Relaxed crystal structures

KCd2AlS4 (I-42m), relaxed in r2SCAN+rVV10:
{"group": "I-42m", "cell": {"a": 6.627, "c": 8.669}, "sites": [["Al", "2a", 0, 0, 0], ["K", "2b", 0, 0, 0.5], ["Cd", "4d", 0, 0.5, 0.25], ["S", "8i", 0.2019, 0.2019, 0.138]]}

KMg2AlSe4 (I-42m), relaxed in r2SCAN+rVV10:
{"group": "I-42m", "cell": {"a": 6.806, "c": 9.008}, "sites": [["Al", "2a", 0, 0, 0], ["K", "2b", 0, 0, 0.5], ["Mg", "4d", 0, 0.5, 0.25], ["Se", "8i", 0.2048, 0.2048, 0.1466]]}

KCd2BS4 (I-42m), relaxed in r2SCAN+rVV10:
{"group": "I-42m", "cell": {"a": 6.414, "c": 8.173}, "sites": [["B", "2a", 0, 0, 0], ["K", "2b", 0, 0, 0.5], ["Cd", "4d", 0, 0.5, 0.25], ["S", "8i", 0.1807, 0.1807, 0.1247]]}

KMg2AlTe4 (I-42m), relaxed in r2SCAN+rVV10:
{"group": "I-42m", "cell": {"a": 7.383, "c": 9.775}, "sites": [["Al", "2a", 0, 0, 0], ["K", "2b", 0, 0, 0.5], ["Mg", "4d", 0, 0.5, 0.25], ["Te", "8i", 0.2082, 0.2082, 0.1456]]}

KInS2 (I-42d), relaxed in r2SCAN+rVV10:
{"group": "I-42d", "cell": {"a": 7.215, "c": 8.588}, "sites": [["In", "4a", 0, 0, 0], ["K", "4b", 0, 0, 0.5], ["S", "8d", 0.1792, 0.25, 0.125]]}

KAlSe2 (I-42d), relaxed in r2SCAN+rVV10:
{"group": "I-42d", "cell": {"a": 7.211, "c": 8.598}, "sites": [["Al", "4a", 0, 0, 0], ["K", "4b", 0, 0, 0.5], ["Se", "8d", 0.1588, 0.25, 0.125]]}

KGaSe2 (I-42d), relaxed in r2SCAN+rVV10:
{"group": "I-42d", "cell": {"a": 7.263, "c": 8.503}, "sites": [["Ga", "4a", 0, 0, 0], ["K", "4b", 0, 0, 0.5], ["Se", "8d", 0.1616, 0.25, 0.125]]}
